Relaxed crystal structures

GeSCl2 (Pna21), relaxed in HSE06:
{"group": "Pna2_1", "cell": {"a": 13.842, "b": 8.235, "c": 5.483}, "sites": [["Ge", "4a", 0.0564, 0.0972, 0], ["S", "4a", 0.9311, 0.1122, 0.2492], ["Cl", "4a", 0.0468, 0.3228, 0.8111], ["Cl", "4a", 0.1906, 0.0862, 0.1895]]}

GeSeF2 (Pna21), relaxed in HSE06:
{"group": "Pna2_1", "cell": {"a": 6.598, "b": 10.175, "c": 5.945}, "sites": [["Ge", "4a", 0.4329, 0.2998, 0], ["Se", "4a", 0.634, 0.1476, 0.1896], ["F", "4a", 0.069, 0.0572, 0.9603], ["F", "4a", 0.3774, 0.2497, 0.7307]]}

GeSClF (Pna21), relaxed in HSE06:
{"group": "Pna2_1", "cell": {"a": 6.338, "b": 14.126, "c": 5.909}, "sites": [["Ge", "4a", 0.3207, 0.2065, 0], ["S", "4a", 0.6233, 0.1895, 0.1795], ["Cl", "4a", 0.6759, 0.4283, 0.9701], ["F", "4a", 0.3717, 0.2446, 0.7288]]}

RbGeOF (Pna21), relaxed in HSE06:
{"group": "Pna2_1", "cell": {"a": 5.156, "b": 13.044, "c": 5.591}, "sites": [["Rb", "4a", 0.7197, 0.1231, 0.5], ["Ge", "4a", 0.2194, 0.1672, -0.0041], ["O", "4a", 0.382, 0.2917, -0.0355], ["F", "4a", 0.2198, 0.1684, 0.3404]]}

CsGeOF (Pna21), relaxed in HSE06:
{"group": "Pna2_1", "cell": {"a": 10.763, "b": 7.552, "c": 5.185}, "sites": [["Cs", "4a", 0.3251, 0.138, 0.5], ["Ge", "4a", 0.0441, 0.1263, 0.0149], ["O", "4a", 0.0248, 0.0659, 0.3549], ["F", "4a", 0.2116, 0.0356, 0.9957]]}

CsGeOF (Pna21), relaxed in HSEsol:
{"group": "Pna2_1", "cell": {"a": 10.384, "b": 7.493, "c": 5.111}, "sites": [["Cs", "4a", 0.3289, 0.1371, 0.5], ["Ge", "4a", 0.0466, 0.1259, 0.0142], ["O", "4a", 0.0273, 0.0667, 0.3581], ["F", "4a", 0.2166, 0.0302, 0.9952]]}

GeSeCl2 (Pna21), relaxed in HSE06:
{"group": "Pna2_1", "cell": {"a": 6.427, "b": 13.342, "c": 6.955}, "sites": [["Ge", "4a", 0.3316, 0.1829, 0], ["Se", "4a", 0.6745, 0.17, 0.1148], ["Cl", "4a", 0.194, 0.0508, 0.1207], ["Cl", "4a", 0.3043, 0.1683, 0.6954]]}

GeSCl2 (Pna21), relaxed in HSE06:
{"group": "Pna2_1", "cell": {"a": 6.112, "b": 13.705, "c": 6.907}, "sites": [["Ge", "4a", 0.3204, 0.184, 0], ["S", "4a", 0.663, 0.1806, 0.1043], ["Cl", "4a", 0.189, 0.0564, 0.133], ["Cl", "4a", 0.288, 0.1654, 0.6956]]}

GeSBrCl (Pna21), relaxed in r2SCAN:
{"group": "Pna2_1", "cell": {"a": 6.146, "b": 12.737, "c": 6.423}, "sites": [["Ge", "4a", 0.3312, 0.1795, 0], ["S", "4a", 0.6709, 0.1764, 0.1174], ["Br", "4a", 0.1937, 0.0282, 0.1398], ["Cl", "4a", 0.3026, 0.1676, 0.6694]]}

RbGeON (Ima2), relaxed in HSE06:
{"group": "Ima2", "cell": {"a": 5.583, "b": 8.049, "c": 5.7}, "sites": [["Rb", "4b", 0.25, 0.1324, 0], ["Ge", "4b", 0.25, 0.6388, 0.0168], ["O", "4a", 0, 0, 0.5875], ["N", "4b", 0.25, 0.6858, 0.7104]]}

NaGeON (Pna21), relaxed in HSE06:
{"group": "Pna2_1", "cell": {"a": 5.169, "b": 7.434, "c": 5.396}, "sites": [["Na", "4a", 0.0316, 0.1259, 0.99], ["Ge", "4a", 0.0462, 0.6128, 0.0021], ["N", "4a", 0.0334, 0.5849, 0.3314], ["O", "4a", 0.3773, 0.6802, 0.9171]]}
